Relaxed structures from a DFT study of these cases:
- Ge in place of one Ti atom 1.3 Å below the Al-terminated γ-TiAl(110) surface; indices of the four-atom cell
- Ge in place of one Ti atom 4.2 Å below the Al-terminated γ-TiAl(110) surface; indices of the four-atom cell

They can include metastable forms, forms that only their symmetry keeps from distorting, and reference structures, such as a clean host or a free molecule. Many lattices were held, and may come from another functional. Learned potentials proposed many of the starting structures, and made any amorphous part.

A slab (30 Al, 1 Ge and 23 Ti atoms), relaxed in rev-vdW-DF2 with the first 18 atoms held:
54
Lattice="8.5959 0 0 -2.7507 7.9604 0 0 0 24.7" pbc="T T F"
Al 4.298 0 5.5
Al -0.459 1.327 5.5
Al 3.381 2.654 5.5
Al -1.375 3.98 5.5
Al 2.464 5.307 5.5
Al -2.292 6.634 5.5
Ti 1.92 0.663 6.904
Ti 5.759 1.99 6.904
Ti 1.003 3.317 6.904
Ti 4.842 4.644 6.904
Ti 0.086 5.97 6.904
Ti 3.925 7.297 6.904
Al 4.298 0 8.307
Al -0.459 1.327 8.307
Al 3.381 2.654 8.307
Al -1.375 3.98 8.307
Al 2.464 5.307 8.307
Al -2.292 6.634 8.307
Ti 1.919 0.662 9.715
Ti 5.772 1.992 9.735
Ti 4.829 4.642 9.735
Ti 0.086 5.972 9.715
Ti 3.925 7.297 9.717
Ti 1.003 3.317 9.757
Al 4.291 0.007 11.112
Al -0.449 1.337 11.119
Al 3.372 2.651 11.126
Al -1.368 3.985 11.126
Al 2.453 5.299 11.118
Al -2.287 6.629 11.112
Ti 1.897 0.67 12.485
Ti 5.803 2.001 12.509
Ti 4.796 4.636 12.508
Ti 0.106 5.967 12.485
Ti 3.924 7.299 12.462
Ti 1.002 3.319 12.662
Al 8.104 1.309 13.924
Al 3.403 2.668 13.91
Al 7.195 3.97 13.909
Al 2.495 5.329 13.924
Al -2.26 6.653 13.894
Al 1.512 7.946 13.894
Ti 1.884 0.807 15.305
Ti 5.628 1.951 15.321
Ti 4.97 4.687 15.32
Ti 0.119 5.831 15.304
Ti 3.924 7.3 15.289
Ge 1.001 3.319 15.69
Al -2.221 6.69 16.619
Al 1.473 7.908 16.619
Al 7.995 1.301 16.673
Al 3.486 2.764 16.688
Al 7.112 3.877 16.688
Al 2.603 5.338 16.672

A slab (30 Al, 1 Ge and 23 Ti atoms), relaxed in rev-vdW-DF2 with the first 18 atoms held:
54
Lattice="8.5959 0 0 -2.7507 7.9604 0 0 0 24.7" pbc="T T F"
Al 4.298 0 5.5
Al -0.459 1.327 5.5
Al 3.381 2.654 5.5
Al -1.375 3.98 5.5
Al 2.464 5.307 5.5
Al -2.292 6.634 5.5
Ti 1.92 0.663 6.904
Ti 5.759 1.99 6.904
Ti 1.003 3.317 6.904
Ti 4.842 4.644 6.904
Ti 0.086 5.97 6.904
Ti 3.925 7.297 6.904
Al 4.298 0 8.307
Al -0.459 1.327 8.307
Al 3.381 2.654 8.307
Al -1.375 3.98 8.307
Al 2.464 5.307 8.307
Al -2.292 6.634 8.307
Ti 1.954 0.666 9.727
Ti 0.969 3.314 9.727
Ti 4.854 4.653 9.703
Ti 0.086 5.97 9.708
Ti 3.913 7.288 9.703
Ti 5.759 1.99 9.866
Al -0.42 1.337 11.097
Al 3.343 2.643 11.097
Al -1.338 4.008 11.114
Al 2.483 5.321 11.115
Al 6.285 6.62 11.114
Al 1.51 7.933 11.114
Ti 1.827 0.634 12.5
Ge 5.759 1.99 12.501
Ti 1.095 3.346 12.5
Ti 4.861 4.514 12.504
Ti 0.086 5.97 12.511
Ti 3.907 7.426 12.504
Al -0.405 1.335 13.932
Al 3.327 2.645 13.932
Al -1.334 4.022 13.92
Al 2.474 5.319 13.928
Al 6.294 6.622 13.928
Al 1.506 7.919 13.921
Ti 5.759 1.99 15.146
Ti 1.968 0.67 15.363
Ti 0.954 3.31 15.362
Ti 4.848 4.667 15.352
Ti 0.085 5.97 15.405
Ti 3.919 7.273 15.352
Al 4.336 0.029 16.642
Al 8.097 1.317 16.63
Al 3.42 2.664 16.63
Al 7.183 3.951 16.642
Al 2.471 5.295 16.661
Al 6.296 6.646 16.661
